Relaxed structures: AlN/Al0.3125Ga0.6875N on Al0.25Ga0.75N(0001)

Each layer is strained to the substrate's lattice, and an alloy is one quasirandom cell.

Bulk Al0.3125Ga0.6875N, strained in its (0001) plane (5 Al, 11 Ga and 16 N atoms), relaxed in r2SCAN+rVV10:
32
Lattice="6.324 0 0 -3.162 5.4767 0 0 0 10.2366" pbc="T T T"
N 1.543 0.897 0.683
N 4.781 0.893 0.678
N 0.002 3.647 0.706
N 3.159 3.69 0.694
Al -0.003 1.825 1.28
Ga 3.164 1.821 1.281
Al -1.579 4.565 1.267
Al 1.579 4.567 1.278
N -0.036 1.805 3.17
N 3.195 1.803 3.232
N -1.579 4.566 3.155
N 1.578 4.606 3.175
Ga 1.572 0.912 3.823
Al 4.751 0.911 3.818
Ga 0 3.649 3.812
Ga 3.161 3.658 3.812
N 4.782 0.931 5.72
N 1.546 0.931 5.777
N 0.001 3.611 5.767
N 3.163 3.654 5.756
Al -0.005 1.824 6.374
Ga 3.17 1.821 6.379
Ga -1.577 4.563 6.391
Ga 1.579 4.57 6.38
N -0.003 1.828 8.271
N 3.164 1.824 8.335
N -1.578 4.562 8.339
N 1.578 4.564 8.329
Ga 1.571 0.918 8.96
Ga 4.752 0.915 8.963
Ga 0.002 3.642 8.972
Ga 3.16 3.653 8.973

A superlattice of the two layers (33 Al, 15 Ga and 48 N atoms), relaxed in r2SCAN:
96
Lattice="6.324 0 0 -3.162 5.4767 0 0 0 30.0942" pbc="T T T"
N 4.746 0.911 0.594
N -0.001 3.652 0.645
N 1.578 0.911 0.652
N 3.162 3.655 0.65
Al -0.006 1.823 1.195
Al 3.168 1.822 1.188
Al -1.581 4.564 1.206
Al 1.581 4.57 1.195
N -0.003 1.825 3.092
N 3.165 1.824 3.088
N -1.58 4.563 3.099
N 1.58 4.567 3.092
Al 1.581 0.914 3.659
Al 4.742 0.913 3.665
Al 0.001 3.651 3.662
Al 3.161 3.65 3.66
N 1.581 0.914 5.556
N 4.743 0.913 5.56
N 0.001 3.651 5.558
N 3.161 3.651 5.557
Al 0 1.825 6.127
Al 3.161 1.826 6.127
Al -1.581 4.564 6.125
Al 1.581 4.564 6.127
N 0 1.825 8.023
N 3.162 1.826 8.023
N -1.582 4.564 8.021
N 1.581 4.564 8.023
Al 1.581 0.912 8.591
Al 4.743 0.913 8.591
Al 0 3.651 8.589
Al 3.162 3.651 8.591
N 1.581 0.912 10.487
N 4.742 0.913 10.487
N -0.001 3.651 10.484
N 3.162 3.651 10.487
Al 0 1.827 11.053
Al 3.162 1.826 11.057
Al -1.58 4.563 11.055
Al 1.58 4.563 11.053
N 0 1.828 12.947
N 1.579 4.562 12.947
N 3.162 1.826 12.954
N -1.579 4.562 12.951
Al 1.578 0.912 13.516
Al 4.746 0.911 13.512
Al 0.001 3.65 13.524
Al 3.161 3.653 13.518
N 1.546 0.895 15.41
N 4.778 0.892 15.402
N 0.002 3.65 15.429
N 3.16 3.69 15.414
Al -0.003 1.824 15.999
Ga 3.165 1.822 16.008
Al -1.579 4.564 15.993
Al 1.579 4.567 16.002
N -0.036 1.805 17.9
N -1.579 4.566 17.888
N 1.578 4.606 17.908
N 3.196 1.803 17.967
Ga 1.572 0.912 18.544
Al 4.752 0.911 18.54
Ga 0.001 3.647 18.533
Ga 3.161 3.658 18.536
N 1.546 0.931 20.511
N 4.782 0.932 20.451
N 0.001 3.611 20.5
N 3.163 3.654 20.491
Al -0.005 1.824 21.098
Ga 3.17 1.82 21.101
Ga -1.576 4.564 21.114
Ga 1.579 4.571 21.103
N -0.003 1.827 23.004
N 3.164 1.824 23.069
N -1.578 4.563 23.074
N 1.578 4.565 23.063
Ga 1.571 0.918 23.685
Ga 4.752 0.915 23.687
Ga 0.002 3.642 23.696
Ga 3.16 3.653 23.694
N 1.543 0.898 25.656
N 4.782 0.894 25.651
N 0.003 3.646 25.678
N 3.159 3.69 25.662
Al -0.003 1.825 26.245
Ga 3.164 1.823 26.241
Al -1.58 4.564 26.225
Al 1.579 4.567 26.238
N -0.037 1.806 28.147
N -1.581 4.565 28.12
N 1.579 4.606 28.143
N 3.196 1.806 28.201
Ga 1.574 0.91 28.782
Al 4.748 0.91 28.777
Ga 0 3.652 28.77
Ga 3.16 3.659 28.778

A superlattice of the two layers (31 Al, 17 Ga and 48 N atoms), relaxed in r2SCAN:
96
Lattice="6.324 0 0 -3.162 5.4767 0 0 0 30.0942" pbc="T T T"
N -0.004 1.825 0.596
N 3.165 1.825 0.65
N -1.581 4.564 0.661
N 1.581 4.567 0.654
Al 1.576 0.917 1.193
Al 4.748 0.917 1.199
Al 0 3.644 1.196
Al 3.161 3.65 1.205
N 1.578 0.916 3.087
N 4.746 0.915 3.091
N 0.001 3.647 3.089
N 3.161 3.651 3.094
Al 0 1.826 3.661
Al 3.161 1.825 3.656
Al -1.581 4.565 3.653
Al 1.58 4.564 3.656
N 3.162 1.825 5.548
N -1.58 4.564 5.546
N 1.58 4.564 5.548
N 0 1.825 5.551
Al 1.581 0.912 6.115
Al 4.743 0.912 6.115
Al 0 3.652 6.115
Al 3.162 3.651 6.112
N 1.581 0.912 8.006
N 4.743 0.912 8.006
N 0 3.651 8.007
N 3.162 3.651 8.005
Al 0 1.825 8.571
Al 3.162 1.826 8.572
Al -1.581 4.564 8.575
Al 1.581 4.563 8.572
N 0 1.825 10.463
N 3.162 1.826 10.463
N -1.582 4.563 10.468
N 1.582 4.563 10.464
Al 1.581 0.914 11.031
Al 4.743 0.912 11.027
Al 3.161 3.65 11.034
Al 0.002 3.65 11.031
N 1.582 0.915 12.923
N 4.742 0.912 12.916
N 0.003 3.65 12.923
N 3.16 3.649 12.927
Al -0.003 1.823 13.486
Al 3.165 1.822 13.49
Al -1.58 4.564 13.48
Al 1.58 4.568 13.491
N -0.035 1.804 15.378
N 3.197 1.802 15.387
N -1.578 4.565 15.366
N 1.579 4.605 15.387
Ga 1.578 0.915 16.005
Al 4.746 0.914 16.003
Ga 0.001 3.646 16.003
Ga 3.162 3.65 15.995
N 4.779 0.934 17.912
N 3.163 3.651 17.948
N 1.547 0.933 17.969
N 0.001 3.611 17.964
Al -0.005 1.823 18.557
Ga 3.169 1.82 18.563
Ga -1.577 4.564 18.57
Ga 1.579 4.571 18.558
N -0.003 1.827 20.461
N 3.164 1.825 20.528
N -1.579 4.562 20.528
N 1.578 4.565 20.518
Ga 1.571 0.917 21.14
Ga 4.752 0.915 21.143
Ga 0.002 3.642 21.151
Ga 3.16 3.654 21.154
N 1.542 0.897 23.108
N 4.781 0.893 23.103
N 0.002 3.647 23.13
N 3.159 3.691 23.119
Al -0.003 1.826 23.692
Ga 3.164 1.822 23.692
Al -1.579 4.565 23.679
Al 1.578 4.568 23.691
N -0.036 1.806 25.588
N -1.578 4.567 25.572
N 1.576 4.608 25.593
N 3.196 1.803 25.65
Ga 1.571 0.913 26.229
Al 4.752 0.912 26.224
Ga 0 3.649 26.218
Ga 3.16 3.659 26.214
N 4.783 0.933 28.131
N 1.544 0.932 28.191
N 0.001 3.611 28.184
N 3.163 3.655 28.166
Al -0.006 1.823 28.781
Ga 3.17 1.822 28.777
Ga -1.578 4.565 28.795
Ga 1.58 4.573 28.785
